Relaxed structures from a DFT study of gaseous Al(iPr)Cl; name: chloro(isopropyl)aluminium

They can include metastable forms and fragments. An ion may have rearranged or come apart. Learned potentials proposed many of the starting structures.

The neutral form of Al(iPr)Cl (1 Al, 3 C, 1 Cl and 7 H atoms, doublet), relaxed in ωB97X-D3(BJ):
12
pbc="F F F"
Al -0.382 -2.089 0.07
C -1.107 0.69 0.367
C -0.258 -0.199 -0.552
C 1.212 0.239 -0.544
H -0.771 0.619 1.406
H -1.026 1.742 0.067
H -2.168 0.423 0.34
H -0.648 -0.138 -1.573
H 1.826 -0.355 -1.228
H 1.303 1.288 -0.848
H 1.646 0.15 0.457
Cl 0.37 -2.369 2.038

The cation of Al(iPr)Cl (1 Al, 3 C, 1 Cl and 7 H atoms, charge +1, singlet), relaxed in ωB97X-D3(BJ):
12
pbc="F F F"
Al -0.049 0.958 -1.712
C -0.975 -1.02 0.146
C -0.254 0.341 0.12
C 1.109 0.309 0.835
H -0.383 -1.805 -0.329
H -1.12 -1.308 1.19
H -1.96 -0.99 -0.326
H -0.893 1.102 0.586
H 1.788 -0.421 0.388
H 1.605 1.282 0.854
H 0.942 0.006 1.872
Cl 0.19 1.546 -3.625

The anion of Al(iPr)Cl (1 Al, 3 C, 1 Cl and 7 H atoms, charge -1, singlet), relaxed in ωB97X-D3(BJ):
12
pbc="F F F"
Al 0.473 0.961 -1.997
C -1.17 -0.646 -0.081
C -0.251 0.577 -0.11
C 0.869 0.425 0.92
H -0.613 -1.547 -0.361
H -1.611 -0.823 0.914
H -2.002 -0.548 -0.791
H -0.848 1.464 0.155
H 1.496 -0.439 0.676
H 1.526 1.305 0.941
H 0.488 0.28 1.945
Cl 1.641 -1.009 -2.212
